Relaxed structures from a DFT study of these cases:
- an O vacancy with added H near the interface of amorphous HfO2 on amorphous InGaZnO4
- an O vacancy near the interface of amorphous HfO2 on amorphous InGaZnO4

They can include metastable forms and reference structures, such as a clean host or a free molecule. Learned potentials proposed many of the starting structures, and made any amorphous part.

A periodic cell (Ga20HHf40In20O159Zn20, charge +3), relaxed in r2SCAN:
260
Lattice="11 0 0 0 11 0 0 0 26.3517" pbc="T T T"
O 7.897 1.041 0.069
O 6.072 8.403 0.084
In 1.722 9.328 0.242
O 4.371 5.72 0.445
O 5.173 0.119 0.511
Ga 0.868 4.359 0.714
O 3.45 8.3 0.681
O 10.357 5.592 0.825
In 9.557 2.173 0.888
Zn 5.25 2.049 1.03
O 0.212 7.965 1.122
O 7.606 9.786 1.542
Zn 6.964 7.526 1.596
O 7.176 5.46 1.656
In 1.895 1.056 1.929
In 4.853 9.604 1.865
In 9.7 9.594 1.856
O 0.775 10.288 1.885
O 0.734 2.853 1.975
O 1.82 5.4 1.993
Zn 7.285 0.631 2.092
O 3.654 2.198 2.203
Ga 8.996 5.521 2.176
In 3.611 6.651 2.171
O 8.78 7.477 2.275
O 9.296 0.795 2.543
O 6.587 2.464 2.454
Ga 0.651 6.816 2.505
O 9.191 3.67 2.617
O 5.339 7.766 2.794
Zn 2.94 3.817 2.887
Zn 6.148 4.301 2.854
O 3.23 10.474 2.914
O 1.994 7.856 3.163
O 5.854 10.897 3.416
O 4.486 4.992 3.489
O 10.424 5.959 3.611
Ga 1.654 9.642 3.621
Zn 4.278 1.018 3.722
In 0.082 3.9 3.758
Zn 8.056 2.595 3.924
O 10.289 9.324 3.988
O 1.232 0.633 4.092
In 10.14 0.486 4.475
O 7.6 6.002 4.535
In 9.025 7.625 4.454
O 1.968 4.013 4.564
In 5.711 7.225 4.774
Ga 6.793 10.415 4.888
O 7.221 8.678 5.033
O 10.087 2.677 5.094
O 3.591 6.936 5.124
O 8.1 0.755 5.173
O 6.724 3.313 5.199
O 3.734 1.851 5.368
In 3.615 4.879 5.509
O 1.926 9.4 5.574
Ga 7.205 4.897 5.964
In 1.995 0.824 6.06
Zn 5.352 2.25 6.189
O 10.876 0.004 6.393
O 5.955 0.131 6.407
O 5.614 5.747 6.384
O 9.922 7.587 6.394
Ga 2.962 8.091 6.367
Zn 0.119 9.081 6.389
Ga 10.517 3.08 6.836
O 4.693 8.605 6.913
Ga 7.677 1.064 7.031
O 0.043 4.819 7.054
Ga 9.752 6.109 7.429
O 3.271 4.539 7.497
O 8.285 4.991 7.457
O 0.919 2.063 7.578
Ga 4.875 10.274 7.622
O 3.174 0.008 7.681
O 9.098 2.243 7.719
O 6.397 2.237 7.833
Zn 5.552 7.067 7.806
O 2.12 7.415 7.9
Zn 1.609 5.453 7.963
O 8.399 10.641 7.955
In 10.318 0.468 8.364
O 0.589 9.622 8.546
O 7.045 7.502 8.911
In 7.776 3.456 9.04
O 10.419 6.539 9.126
Ga 2.232 10.302 9.103
Zn 1.823 2.513 9.171
Ga 4.14 4.619 9.18
In 7.627 9.377 9.333
O 5.696 10.482 9.304
O 4.517 6.562 9.396
Zn 5.394 1.721 9.504
O 3.729 2.811 9.531
Ga 10.965 8.266 9.646
O 6.013 4.483 9.669
Ga 2.855 7.362 9.703
O 2.321 5.493 9.872
O 3.454 9.189 9.921
O 1.895 0.647 10.257
O 10.1 0.848 10.335
O 9.423 8.897 10.303
O 9.31 3.901 10.379
O 7.15 2.018 10.516
Ga 9.717 5.651 10.621
In 6.404 6.334 10.555
O 1.334 7.925 10.851
Ga 4.663 10.221 10.939
O 1.226 3.164 10.956
O 4.711 1.046 11.34
O 8.309 6.479 11.402
O 7.475 9.856 11.534
Zn 0.513 0.249 11.613
In 8.477 0.797 11.56
In 2.959 2.106 11.634
Ga 1.876 4.94 11.598
O 0.031 5.329 11.884
O 3.519 4.121 12.017
Zn 6.097 2.399 12.144
In 10.386 3.237 12.157
H 6.759 10.069 12.166
O 5.292 6.662 12.274
In 8.99 8.263 12.305
O 10.861 9.633 12.531
O 4.784 9.605 12.642
Ga 1.081 8.071 12.749
O 10.172 1.298 12.928
Ga 4.699 5.09 12.979
O 2.119 0.833 13.106
O 7.048 0.976 13.114
O 2.079 6.291 13.103
O 6.025 3.851 13.318
O 10.517 7.321 13.504
Zn 5.798 8.118 13.494
O 1.052 3.545 13.677
Zn 3.311 10.269 13.766
O 7.688 8.178 13.897
O 9.558 4.316 13.98
Zn 10.018 10.517 13.992
Hf 0.204 5.506 14.096
O 2.203 8.631 14.133
Hf 1.127 1.818 14.651
O 4.363 5.367 14.799
Hf 6.878 0.96 15.036
Hf 3.12 7.025 15.063
Zn 8.379 6.945 15.17
O 4.886 8.062 15.247
O 8.586 10.883 15.245
O 5.083 2.083 15.363
Hf 5.873 4.026 15.439
O 0.365 10.897 15.367
O 7.603 2.717 15.643
O 1.619 5.717 15.649
O 3.011 10.763 15.607
O 10.4 2.293 15.725
O 7.338 5.371 15.806
O 10.049 5.985 15.88
Hf 9.166 4.012 16.03
O 5.707 10.64 16.03
O 2.353 2.336 16.114
Hf 9.821 0.582 16.704
Hf 1.559 9.787 16.718
Hf 4.165 0.985 16.792
Hf 5.961 8.781 16.821
O 2.488 7.896 16.915
O 7.709 7.86 16.868
O 10.881 8.283 17.016
Hf 0.637 6.406 17.297
O 5.503 4.192 17.412
O 10.977 4.187 17.445
Hf 1.856 3.383 17.773
O 8.42 4.42 17.927
O 5.154 7.254 17.892
O 0.217 10.786 17.925
O 8.662 10.293 18.027
O 5.779 1.301 18.125
Hf 6.834 5.84 18.108
O 2.898 10.568 18.105
Hf 9.263 8.402 18.243
O 9.365 1.787 18.258
O 3.493 2.296 18.419
O 2.13 5.295 18.497
O 5.454 9.67 18.681
O 1.01 2.193 19.038
O 10.588 6.336 19.119
Hf 3.748 8.423 19.083
Hf 5.311 3.149 19.205
Hf 9.896 3.559 19.181
O 8.093 7.049 19.263
O 1.778 7.87 19.623
Hf 9.877 0.271 19.659
O 5.945 5.153 19.733
Hf 2.596 0.828 19.841
Hf 6.245 0.223 19.855
O 10.138 9.074 19.919
O 6.899 2.398 20.229
Hf 1.367 5.881 20.327
O 8.725 4.606 20.449
O 4.582 1.216 20.499
O 3.092 9.892 20.587
O 8.143 10.894 20.642
O 0.717 0.123 20.662
O 0.364 4.178 20.678
O 4.369 7.522 20.681
O 9.772 2.064 20.75
O 4.223 3.779 20.818
Hf 9.259 6.493 20.93
Hf 0.889 9.11 21.09
O 2.328 2.061 21.484
Hf 4.702 5.639 21.61
O 6.021 9.934 21.585
O 0.168 7.041 21.672
Hf 7.595 3.537 21.76
Hf 0.427 2.346 21.88
O 2.55 5.912 21.928
O 8.027 7.773 21.862
O 6.549 5.194 22.289
Hf 4.173 2.335 22.407
Hf 4.229 9.223 22.355
Hf 7.975 9.726 22.373
O 10.151 9.589 22.526
O 2.151 8.636 22.62
O 8.958 5.528 22.803
O 4.007 0.216 22.9
O 6.212 2.418 22.907
O 5.128 7.392 23.132
O 4.178 4.299 23.233
O 8.78 2.867 23.259
O 0.607 0.882 23.433
O 0.465 3.474 23.52
Hf 1.566 6.905 23.453
Hf 7.262 6.716 23.572
O 8.538 0.118 23.961
O 7.327 8.751 24.096
O 3.32 2.143 24.365
Hf 9.712 4.418 24.372
Hf 10.428 10.448 24.36
O 3.989 9.264 24.541
O 6.136 0.3 24.605
Hf 7.367 1.957 24.58
O 0.096 6.041 24.569
O 2.969 6.324 24.693
Hf 4.142 0.242 24.934
O 5.915 5.832 24.902
O 0.625 8.643 24.873
Hf 1.227 2.071 25.01
Hf 4.016 4.337 25.212
O 8.527 6.33 25.201
Hf 4.601 7.408 25.339
O 8.262 3.581 25.617
O 5.591 3.087 25.776
Hf 7.29 10.009 25.798
O 10.82 0.799 25.907
O 10.765 3.328 25.908
Hf 10.166 7.298 25.851
O 9.318 9.274 25.906
O 2.264 3.71 26.027
O 2.384 0.396 26.134
Zn 6.858 4.781 26.235

A periodic cell (Ga20HHf40In20O159Zn20, charge +3), relaxed in r2SCAN:
260
Lattice="11 0 0 0 11 0 0 0 26.3517" pbc="T T T"
O 7.898 1.029 0.056
O 6.063 8.403 0.093
In 1.713 9.329 0.241
O 4.359 5.719 0.446
O 5.16 0.122 0.512
Ga 0.864 4.358 0.72
O 3.438 8.293 0.682
O 10.362 5.606 0.839
In 9.543 2.179 0.882
Zn 5.228 2.055 1.032
O 0.204 7.976 1.119
O 7.61 9.789 1.539
Zn 6.957 7.526 1.608
O 7.168 5.462 1.671
In 1.888 1.055 1.929
In 4.833 9.601 1.856
In 9.695 9.603 1.855
O 0.761 10.297 1.885
O 0.739 2.854 1.983
O 1.813 5.393 2.006
Zn 7.266 0.635 2.056
O 3.649 2.188 2.221
Ga 8.989 5.534 2.185
In 3.605 6.645 2.182
O 8.778 7.487 2.28
O 6.608 2.478 2.401
Ga 0.641 6.816 2.495
O 9.275 0.832 2.567
O 9.207 3.687 2.611
O 5.329 7.774 2.804
Zn 2.936 3.81 2.901
Zn 6.148 4.291 2.89
O 3.213 10.459 2.919
O 1.982 7.854 3.161
O 5.846 10.912 3.392
O 4.471 4.987 3.489
O 10.422 5.972 3.624
Ga 1.626 9.634 3.628
Zn 4.242 0.99 3.738
In 0.088 3.912 3.759
Zn 8.083 2.57 3.869
O 10.299 9.342 3.982
O 1.235 0.63 4.109
In 10.156 0.498 4.494
O 7.602 6.041 4.529
In 9.04 7.644 4.461
O 1.968 3.996 4.587
In 5.704 7.251 4.785
Ga 6.818 10.437 4.842
O 7.233 8.701 5.033
O 10.107 2.703 5.116
O 6.727 3.338 5.1
O 3.574 6.925 5.131
O 8.13 0.762 5.18
O 3.73 1.819 5.396
In 3.608 4.872 5.527
O 1.906 9.388 5.582
Ga 7.22 4.895 5.92
In 1.974 0.815 6.09
Zn 5.396 2.256 6.11
O 5.973 0.165 6.341
O 5.606 5.705 6.345
O 10.867 0.019 6.437
O 9.91 7.625 6.422
Ga 2.954 8.089 6.368
Zn 0.126 9.105 6.459
O 4.719 8.594 6.848
Ga 10.524 3.128 6.854
Ga 7.718 1.067 7.034
O 0.054 4.862 7.134
O 8.316 4.959 7.399
O 3.276 4.58 7.534
Ga 9.735 6.144 7.456
Ga 4.845 10.298 7.497
O 0.918 2.087 7.6
O 9.133 2.249 7.74
O 3.132 10.954 7.691
O 6.434 2.278 7.77
Zn 5.503 7.013 7.765
O 2.163 7.463 7.949
Zn 1.629 5.508 8.016
O 8.443 10.715 8.064
In 10.39 0.534 8.446
O 0.627 9.685 8.625
O 7.123 7.327 8.752
In 7.771 3.478 9.004
In 7.568 9.232 9.124
O 5.687 10.559 9.103
Zn 1.857 2.539 9.164
Ga 4.143 4.612 9.227
O 10.377 6.644 9.151
Ga 2.34 10.267 9.22
Zn 5.392 1.646 9.394
O 4.553 6.575 9.404
O 3.758 2.781 9.502
O 6.017 4.463 9.732
Ga 10.934 8.357 9.706
Ga 2.897 7.392 9.761
O 2.358 5.518 9.925
O 3.587 9.181 10.062
O 1.86 0.651 10.274
O 9.307 3.941 10.317
O 9.368 9.052 10.325
O 10.051 0.977 10.461
O 7.183 1.989 10.467
In 6.423 6.354 10.535
Ga 9.744 5.671 10.622
O 1.336 7.979 10.852
O 1.275 3.138 10.956
Ga 5.047 10.144 10.974
In 8.248 0.38 11.172
O 6.994 9.687 11.153
O 4.819 1.025 11.279
O 8.323 6.513 11.366
In 3.04 2.046 11.602
Ga 1.904 4.885 11.643
Zn 0.527 0.274 11.668
O 0.035 5.263 11.86
Zn 6.142 2.449 12.024
In 10.352 3.144 12.031
O 3.594 4.096 11.967
O 5.342 6.676 12.283
In 8.958 8.276 12.295
O 10.836 9.638 12.522
Ga 1.079 8.062 12.743
O 4.874 9.779 12.799
H 6.21 0.001 12.887
Ga 4.757 5.077 12.949
O 6.916 0.697 13.053
O 2.234 0.857 13.144
O 10.462 1.349 13.078
O 2.087 6.283 13.075
O 6.065 3.795 13.297
O 10.504 7.29 13.428
Zn 5.813 8.198 13.478
O 1.134 3.607 13.648
Zn 3.305 10.281 13.791
O 9.571 4.253 13.947
O 7.709 8.23 13.902
Zn 10.034 10.569 13.975
Hf 0.191 5.472 14.052
O 2.21 8.615 14.109
Hf 1.079 1.857 14.554
O 4.371 5.336 14.76
Hf 3.117 7.007 15.037
Hf 6.859 0.937 15.093
Zn 8.369 6.946 15.159
O 4.898 8.026 15.248
O 8.601 10.934 15.219
O 5.08 2.052 15.352
Hf 5.862 4.011 15.433
O 0.394 10.885 15.379
O 7.597 2.696 15.622
O 1.609 5.707 15.619
O 3.078 10.65 15.667
O 10.41 2.305 15.76
O 7.331 5.354 15.765
O 10.038 5.971 15.837
Hf 9.165 4.008 16.008
O 2.335 2.254 16.113
O 5.752 10.636 16.072
Hf 9.851 0.579 16.703
Hf 1.555 9.769 16.73
Hf 4.118 0.98 16.8
Hf 5.944 8.747 16.829
O 7.693 7.83 16.867
O 2.469 7.865 16.898
O 10.866 8.266 17.003
Hf 0.634 6.39 17.269
O 5.5 4.175 17.398
O 10.953 4.199 17.439
Hf 1.822 3.349 17.734
O 8.402 4.406 17.907
O 5.139 7.238 17.91
O 0.213 10.767 17.946
O 8.665 10.277 18.002
O 5.748 1.298 18.124
Hf 6.831 5.824 18.111
O 2.879 10.571 18.134
Hf 9.261 8.389 18.241
O 9.35 1.77 18.258
O 3.465 2.302 18.427
O 2.11 5.267 18.478
O 5.44 9.659 18.689
O 0.976 2.189 19.027
O 10.58 6.341 19.107
Hf 3.741 8.418 19.1
Hf 5.289 3.141 19.203
Hf 9.879 3.547 19.171
O 8.081 7.038 19.26
O 1.775 7.863 19.623
Hf 9.864 0.26 19.657
O 5.929 5.144 19.726
Hf 2.573 0.824 19.849
Hf 6.223 0.216 19.856
O 10.126 9.063 19.919
O 6.879 2.388 20.225
Hf 1.354 5.867 20.304
O 8.704 4.599 20.434
O 4.56 1.21 20.502
O 3.075 9.887 20.602
O 8.125 10.877 20.628
O 0.7 0.119 20.67
O 0.337 4.176 20.676
O 4.364 7.522 20.696
O 9.75 2.057 20.751
O 4.215 3.773 20.822
Hf 9.252 6.482 20.925
Hf 0.879 9.1 21.091
O 2.308 2.069 21.486
Hf 4.691 5.631 21.612
O 6.007 9.931 21.591
O 0.16 7.032 21.664
Hf 7.585 3.527 21.754
Hf 0.405 2.346 21.881
O 2.537 5.897 21.911
O 8.02 7.763 21.86
O 6.54 5.186 22.286
Hf 4.158 2.33 22.407
Hf 4.218 9.217 22.363
Hf 7.965 9.716 22.367
O 10.142 9.582 22.525
O 2.141 8.622 22.624
O 8.951 5.516 22.796
O 3.991 0.213 22.903
O 6.199 2.412 22.903
O 5.12 7.384 23.141
O 4.168 4.296 23.234
O 8.766 2.863 23.262
O 0.594 0.882 23.434
Hf 1.56 6.886 23.439
O 0.451 3.474 23.523
Hf 7.253 6.707 23.571
O 8.525 0.11 23.951
O 7.317 8.741 24.094
O 3.307 2.142 24.366
Hf 9.698 4.419 24.373
Hf 10.418 10.446 24.356
O 3.981 9.261 24.547
O 6.126 0.294 24.604
Hf 7.352 1.954 24.579
O 0.09 6.038 24.568
O 2.964 6.317 24.687
Hf 4.131 0.241 24.936
O 5.913 5.826 24.911
O 0.615 8.645 24.873
Hf 1.214 2.073 25.009
Hf 4.008 4.335 25.212
O 8.528 6.322 25.196
Hf 4.594 7.401 25.343
O 8.252 3.576 25.624
O 5.581 3.081 25.771
Hf 10.163 7.3 25.847
Hf 7.285 10.001 25.79
O 10.806 0.803 25.905
O 10.758 3.336 25.913
O 9.308 9.27 25.898
O 2.257 3.707 26.031
O 2.373 0.396 26.137
Zn 6.845 4.771 26.254

A periodic cell (Ga20HHf40In20O159Zn20, net moment 1 μB), relaxed in r2SCAN:
260
Lattice="11 0 0 0 11 0 0 0 26.3517" pbc="T T T"
O 7.874 1.059 0.054
O 6.056 8.399 0.089
In 1.73 9.319 0.228
O 4.369 5.71 0.432
O 5.186 0.089 0.456
Ga 0.852 4.352 0.708
O 3.446 8.278 0.669
In 9.539 2.161 0.91
O 10.35 5.587 0.852
Zn 5.259 2.025 1.011
O 0.231 7.956 1.114
O 7.614 9.792 1.529
Zn 6.995 7.517 1.576
O 7.184 5.439 1.695
In 4.856 9.585 1.829
O 0.761 10.3 1.836
In 1.889 1.058 1.911
In 9.701 9.591 1.853
O 0.745 2.852 1.965
O 1.843 5.388 1.96
Zn 7.289 0.608 2.1
O 3.669 2.171 2.183
Ga 9.001 5.52 2.232
In 3.65 6.623 2.203
O 8.805 7.477 2.274
O 6.638 2.427 2.378
Ga 0.677 6.793 2.484
O 9.288 0.821 2.617
O 9.226 3.664 2.639
O 5.383 7.763 2.761
O 3.214 10.47 2.822
Zn 2.965 3.8 2.862
Zn 6.222 4.219 2.936
O 2.009 7.842 3.146
O 4.523 4.92 3.441
O 5.849 10.87 3.411
O 10.469 5.944 3.619
Ga 1.631 9.639 3.572
Zn 4.242 0.965 3.717
In 0.117 3.858 3.783
Zn 8.168 2.486 3.898
O 10.372 9.305 3.912
O 1.234 0.654 4.079
O 2.014 4.03 4.545
O 7.709 5.994 4.517
In 9.149 7.629 4.496
In 10.206 0.387 4.587
In 5.843 7.198 4.72
Ga 6.839 10.403 4.861
O 3.733 6.89 4.962
O 7.32 8.679 4.985
O 6.774 3.321 5.053
O 8.178 0.713 5.206
O 10.168 2.646 5.162
O 3.764 1.756 5.397
O 2.113 9.497 5.429
In 3.681 4.853 5.497
Ga 7.302 4.852 5.921
In 2.042 0.663 6.08
Zn 5.439 2.218 6.097
Ga 3.061 8.089 6.134
O 5.692 5.681 6.332
O 6.016 0.134 6.361
O 9.954 7.569 6.442
O 10.982 10.773 6.493
Zn 0.43 8.851 6.735
O 4.782 8.583 6.768
Ga 10.618 3.077 6.903
Ga 7.759 1.007 7.074
O 0.139 4.793 7.264
O 8.379 4.934 7.419
O 1.857 7.519 7.39
O 3.276 4.555 7.499
Ga 9.834 6.103 7.49
Ga 4.907 10.247 7.54
O 0.979 1.956 7.589
O 6.496 2.271 7.744
Zn 5.632 7.078 7.692
O 3.176 10.843 7.746
O 9.209 2.178 7.76
Zn 1.747 5.688 8.009
O 8.504 10.612 8.03
In 10.43 0.428 8.455
O 7.196 7.377 8.793
O 0.702 9.619 8.851
In 7.855 3.445 8.995
Zn 1.997 2.39 9.103
Ga 4.221 4.596 9.117
O 5.754 10.566 9.132
O 4.579 6.551 9.216
O 10.454 6.653 9.208
In 7.639 9.278 9.287
Ga 2.463 10.115 9.302
Zn 5.527 1.597 9.442
O 3.856 2.767 9.528
O 6.061 4.435 9.731
O 2.496 5.522 9.982
Ga 0.062 8.295 9.972
O 3.77 9.097 10.126
O 2.09 0.591 10.308
O 9.366 3.953 10.347
O 7.288 1.975 10.428
O 10.049 0.879 10.475
In 6.408 6.352 10.463
Ga 3.313 7.267 10.475
O 9.426 8.891 10.546
Ga 9.769 5.699 10.637
O 1.25 2.977 10.89
O 1.538 7.907 11.037
Ga 5.086 10.167 11.149
O 6.934 9.652 11.285
In 8.272 0.385 11.428
O 5.022 1.043 11.391
Ga 1.812 4.654 11.484
O 8.261 6.327 11.483
Zn 0.599 0.386 11.553
In 3.204 1.979 11.576
O 0.127 5.354 11.844
O 4.731 6.782 11.851
Zn 6.364 2.63 12.034
In 10.319 3.18 12.076
O 3.456 4.036 12.116
In 8.74 8.274 12.486
O 0.467 9.877 12.66
O 4.483 9.597 12.82
Ga 4.561 5.233 12.853
Ga 1.152 8.219 12.938
H 8.88 10.117 12.93
O 7.401 1.313 13.094
O 10.695 1.466 13.15
O 6.161 4.264 13.08
O 2.606 1.026 13.327
O 2.097 6.592 13.415
O 10.479 7.418 13.372
Zn 7.81 5.559 13.515
Zn 5.572 8.226 13.493
O 1.123 3.795 13.559
O 7.247 7.448 13.627
O 9.464 4.442 13.806
Zn 10.253 10.625 13.953
Hf 0.247 5.618 14.083
Zn 3.264 10.309 14.106
Hf 1.326 2.037 14.477
O 4.319 5.508 14.68
O 1.915 8.77 14.717
Hf 7.176 0.994 14.993
O 5.456 2.25 15.241
Hf 3.002 7.085 15.282
O 4.746 8.148 15.317
O 8.81 10.848 15.349
Hf 5.656 4.23 15.449
O 0.536 0.224 15.476
O 7.381 5.101 15.483
O 1.653 5.6 15.818
O 10.198 5.963 15.828
O 8.302 2.371 15.858
O 2.734 2.536 15.899
O 10.972 2.723 15.94
O 5.86 10.756 15.868
O 3.17 10.702 16.025
Hf 9.172 4.245 16.135
Hf 9.899 1.089 16.565
Hf 4.329 1.204 16.635
Hf 1.301 9.706 16.703
O 7.486 7.959 16.948
Hf 5.801 8.945 16.851
O 2.371 7.829 17.144
O 10.758 8.227 17.101
O 5.422 4.357 17.38
Hf 0.554 6.384 17.407
Hf 1.689 3.335 17.509
O 10.836 4.33 17.638
O 10.441 10.579 17.811
O 8.281 4.65 17.895
O 5.037 7.377 17.964
O 5.79 1.472 18.05
Hf 9.019 8.732 18.15
Hf 6.728 6.096 18.235
O 9.287 1.937 18.31
O 3.414 2.291 18.303
O 2.208 10.286 18.351
O 2.064 5.142 18.55
O 5.029 9.916 18.548
O 7.892 10.367 18.514
O 0.965 1.988 18.713
Hf 3.484 8.498 19.054
Hf 5.19 3.215 19.181
Hf 9.775 3.743 19.284
O 10.551 6.163 19.292
O 8.088 7.204 19.255
Hf 6.27 0.241 19.749
Hf 9.656 0.39 19.658
Hf 2.502 0.835 19.739
O 1.623 7.787 19.713
O 5.805 5.298 19.763
O 9.955 9.014 19.96
O 6.809 2.512 20.179
O 4.522 1.265 20.387
Hf 1.34 5.777 20.365
O 8.568 4.761 20.483
O 0.499 0.177 20.633
O 2.952 9.929 20.633
O 0.349 4.056 20.709
O 4.222 7.598 20.683
O 9.652 2.191 20.768
O 4.128 3.822 20.801
O 8.072 0.149 20.897
Hf 9.234 6.64 20.93
Hf 0.749 9.129 21.078
O 2.233 2.021 21.409
O 5.96 9.91 21.449
Hf 4.639 5.713 21.619
Hf 7.525 3.545 21.765
O 0.122 7.024 21.753
Hf 0.337 2.261 21.889
O 7.919 7.814 21.877
O 2.506 5.915 21.98
Hf 4.104 2.333 22.335
O 6.487 5.198 22.301
Hf 4.157 9.22 22.276
Hf 7.88 9.769 22.396
O 2.059 8.675 22.615
O 10.069 9.556 22.561
O 4.003 0.223 22.843
O 8.925 5.577 22.829
O 6.142 2.427 22.88
O 5.072 7.381 23.098
O 4.129 4.292 23.219
O 8.707 2.876 23.274
O 0.58 0.825 23.447
O 0.394 3.416 23.522
Hf 1.511 6.946 23.46
Hf 7.231 6.717 23.568
O 8.5 0.104 24.005
O 7.233 8.763 24.108
O 3.252 2.123 24.301
Hf 9.667 4.423 24.37
Hf 10.381 10.418 24.381
O 3.949 9.266 24.51
O 6.108 0.31 24.556
Hf 7.295 1.996 24.591
O 0.07 6.022 24.596
O 2.937 6.338 24.701
Hf 4.112 0.244 24.875
O 5.881 5.835 24.891
O 0.593 8.626 24.884
Hf 1.185 2.057 25.003
Hf 3.983 4.345 25.188
O 8.484 6.352 25.228
Hf 4.571 7.416 25.325
O 8.207 3.62 25.614
O 5.554 3.062 25.733
Hf 7.252 10.03 25.789
O 10.783 0.793 25.916
O 10.723 3.327 25.916
Hf 10.143 7.279 25.877
O 9.285 9.252 25.907
O 2.235 3.696 25.998
O 2.37 0.393 26.103
Zn 6.814 4.822 26.266
